Relaxed point defects in Zr25Pd3Ge12 (P-31m)

Each is one defect in a periodic cell, named by the atoms that it adds and removes. Nearby atoms may have rearranged, and its site needn't be the most stable one. Unless it was free, the lattice is the bulk crystal's, which may come from another functional.

One interstitial N atom (Ge24NPd6Zr50), relaxed in r2SCAN with the lattice free:
81
Lattice="4.0522 7.0187 0 4.0522 -7.0187 0 0 0 -27.888" pbc="T T T"
Zr 3.119 -5.402 -26.55
Pd 1.63 -2.822 -26.638
Zr 1.869 -0.001 -26.55
Pd 4.848 -0.001 -26.638
Pd 1.63 2.82 -26.638
Zr 3.119 5.4 -26.55
Zr 4.053 -2.341 -25.149
Zr 4.053 2.339 -25.149
Ge 2.483 -4.3 -23.823
Ge 3.141 -0.001 -23.823
Ge 2.483 4.299 -23.823
Zr 1.014 -1.756 -23.717
Zr 6.079 -0.001 -23.717
Zr 1.014 1.754 -23.717
Zr 4.053 -2.341 -22.375
Zr 4.053 2.339 -22.375
Zr 3.025 -5.238 -20.956
Zr 2.058 -0.001 -20.956
Zr 3.025 5.236 -20.956
Ge 1.569 -2.716 -20.948
Ge 4.97 -0.001 -20.948
Ge 1.569 2.714 -20.948
Zr 4.053 -2.341 -19.56
Zr 4.053 2.339 -19.56
Ge 2.484 -4.302 -18.152
Zr 1.031 -1.786 -18.162
Ge 3.139 -0.001 -18.152
Zr 6.045 -0.001 -18.162
Zr 1.031 1.784 -18.162
Ge 2.484 4.3 -18.152
Zr 4.053 -2.341 -16.751
Zr 4.053 2.339 -16.751
Ge 1.57 -2.718 -15.352
Ge 4.968 -0.001 -15.352
Ge 1.57 2.716 -15.352
Zr 3.021 -5.232 -15.344
Zr 2.065 -0.001 -15.344
Zr 3.021 5.23 -15.344
Zr 4.053 -2.341 -13.948
Zr 4.053 2.339 -13.948
Zr 1.033 -1.788 -12.553
Zr 6.041 -0.001 -12.553
Zr 1.033 1.786 -12.553
Ge 2.484 -4.303 -12.544
Ge 3.138 -0.001 -12.544
Ge 2.484 4.301 -12.544
Zr 4.053 -2.341 -11.146
Zr 4.053 2.339 -11.146
Zr 3.023 -5.235 -9.734
Ge 1.57 -2.718 -9.745
Zr 2.062 -0.001 -9.734
Ge 4.967 -0.001 -9.745
Ge 1.57 2.717 -9.745
Zr 3.023 5.233 -9.735
Zr 4.053 -2.341 -8.336
Zr 4.053 2.339 -8.336
Ge 2.485 -4.304 -6.948
Zr 1.029 -1.783 -6.94
Ge 3.136 -0.001 -6.948
Zr 6.048 -0.001 -6.94
Zr 1.029 1.781 -6.94
Ge 2.485 4.302 -6.948
Zr 4.053 -2.341 -5.521
Zr 4.053 2.339 -5.521
Zr 3.04 -5.265 -4.179
Zr 2.027 -0.001 -4.179
Zr 3.04 5.263 -4.179
Ge 1.571 -2.72 -4.073
Ge 4.965 -0.001 -4.073
Ge 1.571 2.718 -4.073
Zr 4.053 -2.341 -2.747
Zr 4.053 2.339 -2.747
Pd 2.424 -4.198 -1.259
Zr 0.935 -1.619 -1.346
Pd 3.258 -0.001 -1.259
Zr 6.237 -0.001 -1.346
Zr 0.935 1.617 -1.346
Pd 2.424 4.197 -1.259
Zr 4.053 -2.341 -0.004
N 0.001 -0.001 -0.004
Zr 4.053 2.339 -0.004
